Relaxed structures: Fd-3m ZnRh2O4(111) on R-3c InF3(01-12)

2 cells of ZnRh2O4(111) on 2 of InF3(01-12), with [1-10] along [01-1-1]; the film is strained by −2.4% and −4.5% in the plane and +3.5% along its normal. The learned potential PET-MAD placed the film on the substrate, for up to three pairs of terminations. DFT then relaxed up to 6 Å on each side of the interface, with the rest of the substrate held and the rest of the film rigid, and the same atoms of each slab alone.

The interface (60 F, 20 In, 80 O, 40 Rh and 20 Zn atoms), relaxed in r2SCAN+rVV10:
220
Lattice="0 5.7461 0 -10.1654 0 0 0 0 60.48" pbc="T T F"
F -8.516 5.462 7.788
F -3.433 5.462 7.788
F -5.899 0.676 9.049
F -0.817 0.676 9.049
F -6.616 3.515 8.959
F -1.533 3.515 8.959
In -7.623 5.303 9.512
In -2.54 5.303 9.512
In -5.114 2.406 9.76
In -0.031 2.406 9.76
F -8.46 1.412 10.167
F -3.377 1.412 10.167
F -9.242 4.131 10.238
F -4.16 4.131 10.238
F -6.916 5.039 11.479
F -1.833 5.039 11.479
F -5.972 2.148 11.603
F -0.889 2.148 11.603
F -9.293 0.093 12.838
F -4.21 0.093 12.838
F -8.513 2.967 12.842
F -3.43 2.967 12.842
In -5.083 1.875 13.443
In 0 1.875 13.443
In -7.624 4.748 13.443
In -2.541 4.748 13.443
F -6.756 0.795 14.042
F -1.673 0.795 14.042
F -5.951 3.668 14.042
F -0.868 3.668 14.042
F -9.36 1.563 15.335
F -4.277 1.563 15.335
F -8.43 4.436 15.335
F -3.347 4.436 15.335
F -6.756 2.33 16.627
F -1.673 2.33 16.627
F -5.951 5.204 16.627
F -0.868 5.204 16.627
In -5.083 1.25 17.227
In 0 1.25 17.227
In -7.624 4.123 17.227
In -2.541 4.123 17.227
F -8.492 0.17 17.827
F -3.409 0.17 17.827
F -9.297 3.043 17.827
F -4.215 3.043 17.827
F -5.888 0.938 19.119
F -0.806 0.938 19.119
F -6.819 3.811 19.119
F -1.736 3.811 19.119
F -8.492 1.705 20.412
F -3.409 1.705 20.412
F -9.297 4.579 20.412
F -4.215 4.579 20.412
In -5.083 0.623 20.98
In -7.631 3.496 20.993
In -2.543 3.498 20.99
In -10.159 0.623 21.066
F -1.688 5.298 21.525
F -5.957 2.413 21.567
F -0.87 2.428 21.583
F -6.737 5.269 21.607
F -4.112 0.252 22.769
F -3.401 3.195 22.861
F -8.323 3.201 22.953
F -9.521 0.437 23.063
F -6.419 1.091 23.949
F -0.919 3.989 23.89
F -1.887 0.961 24.022
F -5.694 3.879 24.187
In -7.329 2.758 24.694
In -2.452 2.836 24.665
In -4.779 5.717 24.663
In -0.309 5.695 24.995
F -4.084 1.796 25.428
F -3.185 4.628 25.448
F -8.188 4.286 25.705
F -8.228 1.528 26.021
F -1.016 2.493 26.115
F -5.887 5.538 26.324
Rh -8.981 5.651 27.114
Zn -0.522 2.737 27.98
Zn -5.599 5.62 28.213
O -9.713 4.316 28.442
O -9.72 1.157 28.49
O -7.463 5.617 28.577
O -7.247 2.741 28.707
O -2.191 5.61 28.694
O -4.675 1.379 28.803
O -2.226 2.741 28.798
O -4.677 4.108 28.805
Rh -0.502 5.603 29.743
Rh -8.137 1.312 29.772
Rh -3.026 1.3 29.786
Rh -5.581 2.743 29.802
Rh -8.14 4.169 29.762
Rh -3.03 4.178 29.786
O -9.006 5.612 30.935
O -1.383 1.173 31.014
O -6.538 1.396 31.023
O -8.852 2.742 31.046
O -3.892 2.738 30.982
O -6.546 4.089 31.02
O -1.392 4.291 31.02
O -3.763 5.612 31.063
Zn -0.492 2.735 31.769
Zn -5.58 5.614 31.766
Rh -7.289 2.741 32.343
Rh -2.187 5.611 32.341
Zn -3.905 2.739 32.917
Zn -8.988 5.612 32.884
O -5.716 2.742 33.647
O -0.634 5.615 33.647
O -2.962 1.207 33.664
O -8.052 1.402 33.664
O -0.484 2.743 33.745
O -8.044 4.08 33.664
O -2.97 4.275 33.664
O -5.566 5.616 33.745
Rh -6.43 1.303 34.884
Rh -1.344 1.305 34.883
Rh -8.969 2.744 34.882
Rh -6.427 4.178 34.883
Rh -1.348 4.176 34.884
Rh -3.887 5.617 34.882
O -7.289 2.742 36.02
O -2.207 5.615 36.02
O -4.806 1.209 36.102
O -9.89 1.405 36.102
O -2.056 2.739 36.125
O -9.889 4.082 36.102
O -4.808 4.279 36.102
O -7.139 5.612 36.125
Zn -3.872 2.743 36.85
Zn -8.954 5.616 36.85
Rh -0.497 2.742 37.426
Rh -5.58 5.615 37.426
Zn -7.292 2.74 37.999
Zn -2.209 5.612 37.999
O -6.35 1.207 38.748
O -1.275 1.402 38.749
O -9.105 2.742 38.732
O -1.268 4.08 38.748
O -6.358 4.275 38.749
O -4.022 5.615 38.732
O -3.872 2.743 38.829
O -8.955 5.616 38.829
Rh -9.819 1.303 39.968
Rh -4.732 1.305 39.968
Rh -2.192 2.744 39.966
Rh -9.815 4.178 39.968
Rh -4.736 4.176 39.968
Rh -7.275 5.617 39.966
O -0.512 2.742 41.104
O -5.595 5.615 41.104
O -8.194 1.209 41.187
O -3.114 1.405 41.187
O -5.445 2.739 41.209
O -3.112 4.082 41.187
O -8.196 4.279 41.187
O -0.362 5.612 41.209
Zn -7.26 2.743 41.935
Zn -2.178 5.616 41.935
Rh -3.886 2.742 42.511
Rh -8.969 5.615 42.511
Zn -0.514 2.74 43.084
Zn -5.597 5.612 43.084
O -9.739 1.207 43.833
O -4.664 1.402 43.834
O -2.328 2.742 43.816
O -4.656 4.08 43.833
O -9.746 4.275 43.834
O -7.411 5.615 43.816
O -7.261 2.743 43.914
O -2.178 5.616 43.914
Rh -8.121 1.305 45.052
Rh -3.042 1.303 45.053
Rh -5.581 2.744 45.051
Rh -8.125 4.176 45.053
Rh -3.038 4.178 45.052
Rh -0.498 5.617 45.051
O -3.901 2.742 46.189
O -8.983 5.615 46.189
O -1.417 1.209 46.271
O -6.502 1.405 46.271
O -8.833 2.739 46.294
O -6.5 4.082 46.271
O -1.419 4.279 46.271
O -3.75 5.612 46.294
Zn -0.483 2.743 47.019
Zn -5.566 5.616 47.019
Rh -7.267 2.742 47.601
Rh -2.187 5.616 47.592
Zn -3.896 2.741 48.16
Zn -8.967 5.614 48.155
O -2.933 1.218 48.903
O -8.055 1.412 48.918
O -5.694 2.744 48.878
O -8.054 4.072 48.918
O -2.935 4.267 48.902
O -0.626 5.617 48.9
O -0.468 2.742 48.962
O -5.545 5.615 48.963
Rh -1.338 1.306 50.133
Rh -8.951 2.741 50.141
Rh -1.339 4.177 50.13
Rh -3.873 5.614 50.145
Rh -6.404 1.303 50.159
Rh -6.404 4.182 50.162
O -7.284 2.742 51.215
O -2.178 5.615 51.2
O -4.791 1.162 51.3
O -4.79 4.319 51.299
O -9.896 1.419 51.38
O -2.028 2.744 51.385
O -9.897 4.062 51.381
O -7.074 5.617 51.351
Zn -3.927 2.74 51.532
Zn -8.859 5.612 51.594
Rh -0.516 2.739 52.703

The strained slab of Fd-3m ZnRh2O4(111) alone (80 O, 40 Rh and 20 Zn atoms), relaxed in r2SCAN+rVV10:
140
Lattice="0 5.7461 0 -10.1654 0 0 0 0 40.32" pbc="T T F"
Rh -8.932 5.617 7.383
Zn -0.601 2.745 8.551
Zn -5.598 5.617 8.557
O -9.758 1.195 8.738
O -9.758 4.295 8.739
O -7.474 5.618 8.717
O -4.71 1.418 8.877
O -7.299 2.745 8.898
O -2.376 2.745 8.851
O -4.71 4.071 8.877
O -2.205 5.618 8.889
Rh -8.15 1.312 9.985
Rh -3.084 1.3 9.962
Rh -5.617 2.745 9.972
Rh -8.149 4.178 9.985
Rh -3.084 4.19 9.962
Rh -0.535 5.618 9.971
O -1.432 1.205 11.2
O -6.547 1.395 11.214
O -8.86 2.745 11.228
O -3.94 2.745 11.154
O -6.545 4.096 11.213
O -1.433 4.286 11.201
O -9.021 5.618 11.15
O -3.796 5.618 11.259
Zn -0.519 2.745 11.979
Zn -5.596 5.619 11.981
Rh -7.296 2.746 12.538
Rh -2.216 5.619 12.532
Zn -3.922 2.746 13.09
Zn -9.006 5.619 13.097
O -5.734 2.749 13.841
O -0.651 5.622 13.841
O -2.979 1.214 13.858
O -8.069 1.408 13.858
O -0.501 2.749 13.939
O -8.062 4.087 13.858
O -2.987 4.281 13.858
O -5.584 5.623 13.939
Rh -6.447 1.31 15.078
Rh -1.361 1.312 15.077
Rh -8.987 2.75 15.076
Rh -6.444 4.185 15.077
Rh -1.365 4.183 15.078
Rh -3.904 5.623 15.076
O -7.306 2.748 16.214
O -2.224 5.621 16.214
O -4.823 1.215 16.296
O -9.908 1.412 16.296
O -2.073 2.746 16.319
O -9.906 4.088 16.296
O -4.825 4.285 16.296
O -7.156 5.619 16.319
Zn -3.889 2.749 17.044
Zn -8.972 5.622 17.044
Rh -0.515 2.748 17.62
Rh -5.597 5.621 17.62
Zn -7.309 2.746 18.194
Zn -2.226 5.619 18.194
O -6.367 1.214 18.942
O -1.293 1.408 18.943
O -9.122 2.749 18.926
O -1.285 4.087 18.942
O -6.375 4.281 18.943
O -4.039 5.622 18.926
O -3.889 2.749 19.023
O -8.972 5.623 19.023
Rh -9.836 1.31 20.162
Rh -4.75 1.312 20.162
Rh -2.21 2.75 20.16
Rh -9.832 4.185 20.162
Rh -4.753 4.183 20.162
Rh -7.292 5.623 20.16
O -0.529 2.748 21.299
O -5.612 5.621 21.299
O -8.211 1.215 21.381
O -3.131 1.412 21.381
O -5.462 2.746 21.403
O -3.129 4.088 21.381
O -8.213 4.285 21.381
O -0.379 5.619 21.403
Zn -7.277 2.749 22.129
Zn -2.195 5.622 22.129
Rh -3.903 2.748 22.705
Rh -8.986 5.621 22.705
Zn -0.532 2.746 23.278
Zn -5.614 5.619 23.278
O -9.756 1.214 24.027
O -4.681 1.408 24.028
O -2.345 2.749 24.01
O -4.673 4.087 24.027
O -9.764 4.281 24.028
O -7.428 5.622 24.01
O -7.278 2.749 24.108
O -2.195 5.623 24.108
Rh -8.138 1.312 25.246
Rh -3.059 1.31 25.247
Rh -5.598 2.75 25.245
Rh -8.142 4.183 25.247
Rh -3.055 4.185 25.246
Rh -0.515 5.623 25.245
O -3.918 2.748 26.383
O -9.001 5.621 26.383
O -1.435 1.215 26.465
O -6.519 1.412 26.465
O -8.85 2.746 26.488
O -6.517 4.088 26.465
O -1.437 4.285 26.465
O -3.768 5.619 26.488
Zn -0.5 2.749 27.213
Zn -5.583 5.622 27.213
Rh -7.284 2.749 27.795
Rh -2.204 5.622 27.787
Zn -8.985 5.62 28.349
Zn -3.913 2.748 28.355
O -2.95 1.224 29.097
O -8.072 1.419 29.112
O -5.711 2.751 29.072
O -8.072 4.078 29.113
O -2.952 4.274 29.096
O -0.643 5.623 29.094
O -0.486 2.748 29.156
O -5.563 5.622 29.157
Rh -1.355 1.313 30.327
Rh -8.968 2.747 30.335
Rh -1.356 4.183 30.324
Rh -3.891 5.62 30.339
Rh -6.421 1.309 30.353
Rh -6.421 4.188 30.356
O -7.301 2.748 31.409
O -2.195 5.621 31.394
O -4.809 1.169 31.494
O -4.808 4.325 31.493
O -7.091 5.623 31.545
O -9.914 1.425 31.574
O -2.045 2.751 31.579
O -9.914 4.069 31.575
Zn -3.945 2.747 31.726
Zn -8.876 5.618 31.788
Rh -0.533 2.745 32.897
